Relaxed structures: P3121 Te(10-10) on I4/mmm K2HgO2(001)

6 cells of Te(10-10) on 10 of K2HgO2(001), with [1-210] along [2-10]; the film is strained by −3.4% and −3.5% in the plane and +5.1% along its normal. The learned potential PET-MAD placed the film on the substrate, for up to three pairs of terminations. DFT then relaxed up to 6 Å on each side of the interface, with the rest of the substrate held and the rest of the film rigid, and the same atoms of each slab alone.

The interface (Hg30K60O60Te108), relaxed in r2SCAN+rVV10:
258
Lattice="3.856 7.7119 0 -15.4239 7.7119 0 0 0 57.6" pbc="T T F"
K -1.921 1.931 6.544
K -9.633 5.787 6.544
K -5.777 5.787 6.544
K -1.921 5.787 6.544
K 1.935 5.787 6.544
K -13.489 9.643 6.544
K -9.633 9.643 6.544
K -5.777 9.643 6.544
K -1.921 9.643 6.544
K -9.633 13.499 6.544
O -7.704 3.859 6.965
O -3.848 3.859 6.965
O 0.008 3.859 6.965
O -15.416 7.715 6.965
O -11.56 7.715 6.965
O -7.704 7.715 6.965
O -3.848 7.715 6.965
O 0.008 7.715 6.965
O -11.56 11.571 6.965
O -7.704 11.571 6.965
Hg -7.708 3.859 8.939
Hg -3.852 3.859 8.939
Hg 0.004 3.859 8.939
Hg -15.42 7.715 8.939
Hg -11.564 7.715 8.939
Hg -7.708 7.715 8.939
Hg -3.852 7.715 8.939
Hg 0.004 7.715 8.939
Hg -11.564 11.571 8.939
Hg -7.708 11.571 8.939
O -3.861 3.855 10.91
O -0.005 3.855 10.91
O -11.573 7.711 10.91
O -7.717 7.711 10.91
O -3.861 7.711 10.91
O -0.005 7.711 10.91
O 3.851 7.711 10.91
O -11.573 11.567 10.91
O -7.717 11.567 10.91
O -3.861 11.567 10.91
K -1.928 1.928 11.295
K -9.64 5.784 11.295
K -5.784 5.784 11.295
K -1.928 5.784 11.295
K 1.928 5.784 11.295
K -13.496 9.64 11.295
K -9.64 9.64 11.295
K -5.784 9.64 11.295
K -1.928 9.64 11.295
K -9.64 13.496 11.295
K 0 0 13.535
K -7.712 3.856 13.535
K -3.856 3.856 13.535
K 0 3.856 13.535
K -11.568 7.712 13.535
K -7.712 7.712 13.535
K -3.856 7.712 13.535
K 0 7.712 13.535
K -11.568 11.568 13.535
K -7.712 11.568 13.535
O -1.928 1.928 13.926
O -9.64 5.784 13.926
O -5.784 5.784 13.926
O -1.928 5.784 13.926
O 1.928 5.784 13.926
O -13.496 9.64 13.926
O -9.64 9.64 13.926
O -5.784 9.64 13.926
O -1.928 9.64 13.926
O -9.64 13.496 13.926
Hg -1.928 1.928 15.912
Hg -9.64 5.784 15.912
Hg -5.784 5.784 15.912
Hg -1.928 5.784 15.912
Hg 1.928 5.784 15.912
Hg -13.496 9.64 15.912
Hg -9.64 9.64 15.912
Hg -5.784 9.64 15.912
Hg -1.928 9.64 15.912
Hg -9.64 13.496 15.912
O -1.928 1.928 17.898
O -9.64 5.784 17.898
O -5.784 5.784 17.898
O -1.928 5.784 17.898
O 1.928 5.784 17.898
O -13.496 9.64 17.898
O -9.64 9.64 17.898
O -5.784 9.64 17.898
O -1.928 9.64 17.898
O -9.64 13.496 17.898
K 0 0 18.29
K -7.712 3.856 18.29
K -3.856 3.856 18.29
K 0 3.856 18.29
K -11.568 7.712 18.29
K -7.712 7.712 18.29
K -3.856 7.712 18.29
K 0 7.712 18.29
K -11.568 11.568 18.29
K -7.712 11.568 18.29
K -1.928 1.928 20.529
K -9.64 5.784 20.529
K -5.784 5.784 20.529
K -1.928 5.784 20.529
K 1.928 5.784 20.529
K -13.496 9.64 20.529
K -9.64 9.64 20.529
K -5.784 9.64 20.529
K -1.928 9.64 20.529
K -9.64 13.496 20.529
O -3.853 3.853 20.916
O 0 3.859 20.918
O -11.561 7.717 20.903
O -3.853 7.715 20.888
O 3.849 7.712 20.903
O -11.574 11.565 20.926
O -7.706 11.567 20.899
O -3.859 11.565 20.947
O -7.716 7.71 20.957
O 0.002 7.718 21.02
Hg -3.843 3.828 22.886
Hg 0.009 3.876 22.888
Hg -11.547 7.72 22.872
Hg -7.737 7.674 22.928
Hg -3.852 7.716 22.856
Hg 3.83 7.699 22.871
Hg -11.59 11.534 22.896
Hg -7.693 11.539 22.867
Hg -3.883 11.548 22.919
Hg 0.001 7.744 22.993
O -11.558 7.707 24.834
O -3.856 7.705 24.818
O 3.833 7.685 24.835
O -7.702 11.521 24.829
O -3.843 3.819 24.852
O 0.011 3.884 24.853
O -7.745 7.646 24.898
O -11.586 11.521 24.861
O -3.887 11.533 24.888
O 0.003 7.736 24.975
K -9.624 13.467 25.07
K -5.76 5.709 25.204
K -1.948 5.831 25.231
K -5.823 9.555 25.229
K -1.879 1.954 25.285
K -13.535 9.601 25.288
K 1.95 5.743 25.41
K -9.673 5.76 25.401
K -9.633 9.631 25.377
K -1.971 9.656 25.417
Te 0.385 7.948 28.057
Te -1.523 4.151 28.265
Te -6.657 6.934 28.342
Te -4.704 10.796 28.316
Te -11.786 9.491 28.454
Te -9.888 13.329 28.466
Te -4.089 3.539 29.245
Te -2.154 7.386 29.184
Te -7.256 10.11 29.345
Te -9.204 6.246 29.367
Te -14.385 8.741 29.363
Te -12.475 12.607 29.379
Te 2.005 7.434 30.291
Te -3.046 9.838 30.342
Te 0.134 3.527 30.422
Te -4.977 6.002 30.373
Te -10.09 8.694 30.522
Te -8.166 12.543 30.518
Te -2.651 2.514 32.425
Te -7.781 5.05 32.402
Te -0.72 6.37 32.421
Te -12.934 7.655 32.418
Te -5.854 8.91 32.397
Te -11.002 11.514 32.417
Te -3.277 5.655 33.471
Te -8.418 8.226 33.471
Te -1.349 9.511 33.471
Te -13.559 10.796 33.471
Te -6.49 12.082 33.471
Te -11.631 14.652 33.471
Te -0.97 1.697 34.528
Te -6.111 4.268 34.528
Te 0.958 5.553 34.528
Te -11.252 6.839 34.528
Te -4.183 8.124 34.528
Te -9.324 10.694 34.528
Te -1.714 4.479 36.472
Te -6.855 7.05 36.472
Te 0.214 8.335 36.472
Te -11.996 9.621 36.472
Te -4.927 10.906 36.472
Te -10.068 13.476 36.472
Te -4.241 3.727 37.536
Te -9.382 6.298 37.536
Te -2.313 7.583 37.536
Te -14.523 8.868 37.536
Te -7.454 10.154 37.536
Te -12.595 12.724 37.536
Te -0.006 3.625 38.593
Te -5.147 6.196 38.593
Te 1.922 7.481 38.593
Te -10.288 8.767 38.593
Te -3.219 10.052 38.593
Te -8.36 12.622 38.593
Te -2.678 2.551 40.537
Te -7.819 5.122 40.537
Te -0.75 6.407 40.537
Te -12.96 7.693 40.537
Te -5.891 8.978 40.537
Te -11.032 11.549 40.537
Te -3.277 5.655 41.601
Te -8.418 8.226 41.601
Te -1.349 9.511 41.601
Te -13.559 10.796 41.601
Te -6.49 12.082 41.601
Te -11.631 14.652 41.601
Te -0.97 1.697 42.658
Te -6.111 4.268 42.658
Te 0.958 5.553 42.658
Te -11.252 6.839 42.658
Te -4.183 8.124 42.658
Te -9.324 10.694 42.658
Te -1.714 4.479 44.602
Te -6.855 7.05 44.602
Te 0.214 8.335 44.602
Te -11.996 9.621 44.602
Te -4.927 10.906 44.602
Te -10.068 13.476 44.602
Te -4.241 3.727 45.666
Te -9.382 6.298 45.666
Te -2.313 7.583 45.666
Te -14.523 8.868 45.666
Te -7.454 10.154 45.666
Te -12.595 12.724 45.666
Te -0.073 3.622 46.727
Te -5.215 6.193 46.727
Te 1.855 7.478 46.727
Te -10.356 8.763 46.727
Te -3.287 10.049 46.727
Te -8.428 12.619 46.727
Te -2.961 2.622 48.804
Te -8.102 5.193 48.804
Te -1.033 6.478 48.804
Te -13.243 7.763 48.804
Te -6.174 9.049 48.804
Te -11.315 11.62 48.804
Te 1.577 3.179 49.946
Te -3.564 5.749 49.946
Te 3.505 7.035 49.946
Te -8.705 8.32 49.946
Te -1.636 9.605 49.946
Te -6.777 12.176 49.946
Te -1.335 1.77 50.924
Te -6.476 4.34 50.924
Te 0.593 5.626 50.924
Te -11.618 6.911 50.924
Te -4.548 8.196 50.924
Te -9.69 10.767 50.924

The strained slab of P3121 Te(10-10) alone (Te108), relaxed in r2SCAN+rVV10:
108
Lattice="3.856 7.7119 0 -15.4239 7.7119 0 0 0 35.84" pbc="T T F"
Te -1.524 4.316 6.62
Te -6.665 6.887 6.62
Te 0.404 8.172 6.62
Te -11.806 9.457 6.62
Te -4.737 10.742 6.62
Te -9.878 13.313 6.62
Te -4.075 3.627 7.626
Te -9.216 6.198 7.626
Te -2.147 7.483 7.626
Te -14.356 8.768 7.626
Te -7.288 10.054 7.626
Te -12.428 12.624 7.626
Te 0.141 3.526 8.701
Te -5.001 6.097 8.701
Te 2.069 7.382 8.701
Te -10.142 8.668 8.701
Te -3.073 9.953 8.701
Te -8.214 12.524 8.701
Te -2.692 2.562 10.759
Te -7.833 5.133 10.759
Te -0.764 6.418 10.759
Te -12.974 7.704 10.759
Te -5.905 8.989 10.759
Te -11.046 11.559 10.759
Te -3.328 5.73 11.823
Te -8.47 8.301 11.823
Te -1.4 9.586 11.823
Te -13.611 10.871 11.823
Te -6.542 12.157 11.823
Te -11.683 14.727 11.823
Te -1.021 1.772 12.88
Te -6.163 4.343 12.88
Te 0.907 5.628 12.88
Te -11.304 6.913 12.88
Te -4.235 8.199 12.88
Te -9.376 10.769 12.88
Te -1.765 4.554 14.824
Te -6.907 7.125 14.824
Te 0.163 8.41 14.824
Te -12.048 9.695 14.824
Te -4.979 10.981 14.824
Te -10.12 13.551 14.824
Te -4.292 3.802 15.887
Te -9.434 6.373 15.887
Te -2.364 7.658 15.887
Te -14.575 8.943 15.887
Te -7.506 10.229 15.887
Te -12.647 12.799 15.887
Te -0.057 3.7 16.945
Te -5.199 6.271 16.945
Te 1.871 7.556 16.945
Te -10.34 8.841 16.945
Te -3.271 10.127 16.945
Te -8.412 12.697 16.945
Te -2.729 2.626 18.889
Te -7.871 5.197 18.889
Te -0.801 6.482 18.889
Te -13.012 7.767 18.889
Te -5.943 9.053 18.889
Te -11.084 11.623 18.889
Te -3.328 5.73 19.952
Te -8.47 8.301 19.952
Te -1.4 9.586 19.952
Te -13.611 10.871 19.952
Te -6.542 12.157 19.952
Te -11.683 14.727 19.952
Te -1.021 1.772 21.01
Te -6.163 4.343 21.01
Te 0.907 5.628 21.01
Te -11.304 6.913 21.01
Te -4.235 8.199 21.01
Te -9.376 10.769 21.01
Te -1.765 4.554 22.954
Te -6.907 7.125 22.954
Te 0.163 8.41 22.954
Te -12.048 9.695 22.954
Te -4.979 10.981 22.954
Te -10.12 13.551 22.954
Te -4.292 3.802 24.017
Te -9.434 6.373 24.017
Te -2.364 7.658 24.017
Te -14.575 8.943 24.017
Te -7.506 10.229 24.017
Te -12.647 12.799 24.017
Te -0.125 3.697 25.079
Te -5.266 6.268 25.079
Te 1.803 7.553 25.079
Te -10.408 8.838 25.079
Te -3.338 10.123 25.079
Te -8.48 12.694 25.079
Te -3.012 2.697 27.156
Te -8.153 5.268 27.156
Te -1.084 6.553 27.156
Te -13.295 7.838 27.156
Te -6.226 9.124 27.156
Te -11.367 11.694 27.156
Te 1.526 3.253 28.297
Te -3.616 5.824 28.297
Te 3.454 7.109 28.297
Te -8.757 8.395 28.297
Te -1.688 9.68 28.297
Te -6.829 12.251 28.297
Te -1.387 1.844 29.276
Te -6.528 4.415 29.276
Te 0.541 5.7 29.276
Te -11.669 6.986 29.276
Te -4.6 8.271 29.276
Te -9.741 10.842 29.276
